Relaxed structures: In0.5Al0.125Ga0.375As/InAs0.125P0.875 on InP(001)

Each layer is strained to the substrate's lattice, and an alloy is one quasirandom cell.

A superlattice of the two layers (Al3As28Ga7In38P20), relaxed in r2SCAN:
96
Lattice="8.3226 0 0 0 8.3226 0 0 0 35.3626" pbc="T T T"
Al 4.19 4.229 0.732
In 8.286 4.179 0.743
In 8.296 8.302 0.726
In 4.183 8.261 0.763
As 2.188 4.177 2.127
As 6.127 4.26 2.237
As 2.067 0.001 2.263
As 6.25 8.224 2.351
In 2.125 2.134 3.745
Ga 6.213 6.202 3.738
In 6.202 2.117 3.752
In 2.108 6.204 3.759
As 8.212 6.139 5.155
As 0.003 2.194 5.256
As 4.273 6.247 5.252
As 4.162 2.083 5.376
Ga 4.194 4.201 6.647
Ga 8.281 4.199 6.643
In 8.284 8.297 6.65
Al 4.195 8.293 6.656
As 2.078 4.265 7.94
As 6.235 4.166 8.049
As 2.186 8.218 8.041
As 6.13 0.007 8.152
In 2.116 2.113 9.45
Ga 2.116 6.208 9.428
Ga 6.208 6.215 9.443
Ga 6.203 2.119 9.458
As 0.003 6.238 10.718
As 8.214 2.079 10.834
As 4.16 6.127 10.841
As 4.27 2.192 10.959
In 8.288 4.2 12.34
In 4.197 8.283 12.34
In 8.274 8.277 12.341
Al 4.193 4.199 12.365
As 2.175 4.163 13.746
As 2.075 0.005 13.834
As 6.146 4.278 13.855
As 6.235 8.211 13.965
In 6.224 2.116 15.347
In 2.099 2.108 15.358
In 2.102 6.222 15.351
Ga 6.217 6.208 15.372
As 4.257 6.224 16.841
As 8.224 6.204 16.779
As 4.168 2.096 16.93
As 8.317 2.115 16.887
In 8.304 4.197 18.446
In 4.223 8.298 18.422
In 8.261 8.287 18.354
In 4.179 4.184 18.474
P 2.069 4.194 19.902
P 6.254 4.176 19.941
As 2.06 8.288 19.876
P 6.265 8.306 19.923
In 2.033 2.113 21.36
In 6.29 2.076 21.368
In 2.076 6.208 21.448
In 6.25 6.244 21.42
P 0.003 2.084 22.882
As 4.159 2.081 22.868
P 4.169 6.237 22.89
P 8.318 6.236 22.9
In 0.004 0.002 24.351
In 4.165 4.194 24.391
In 8.321 4.157 24.359
In 4.16 8.286 24.385
P 2.073 4.164 25.836
P 6.253 4.163 25.832
P 2.073 8.317 25.833
P 6.252 8.317 25.829
In 2.079 2.076 27.294
In 6.247 2.082 27.285
In 2.074 6.243 27.302
In 6.253 6.237 27.294
P 4.168 2.084 28.745
P 8.32 2.077 28.76
P 4.167 6.234 28.75
P 8.321 6.242 28.765
In 4.199 0.001 30.197
In 0.006 4.162 30.22
In 4.16 4.155 30.222
In 8.291 8.318 30.225
As 2.097 0 31.735
P 2.08 4.155 31.691
P 6.246 4.163 31.672
P 6.231 8.313 31.712
In 6.264 2.095 33.14
In 2.066 2.137 33.229
In 2.1 6.179 33.217
In 6.227 6.219 33.165
P 8.309 6.233 34.618
P 8.292 2.086 34.659
As 4.202 2.18 34.744
P 4.18 6.14 34.694
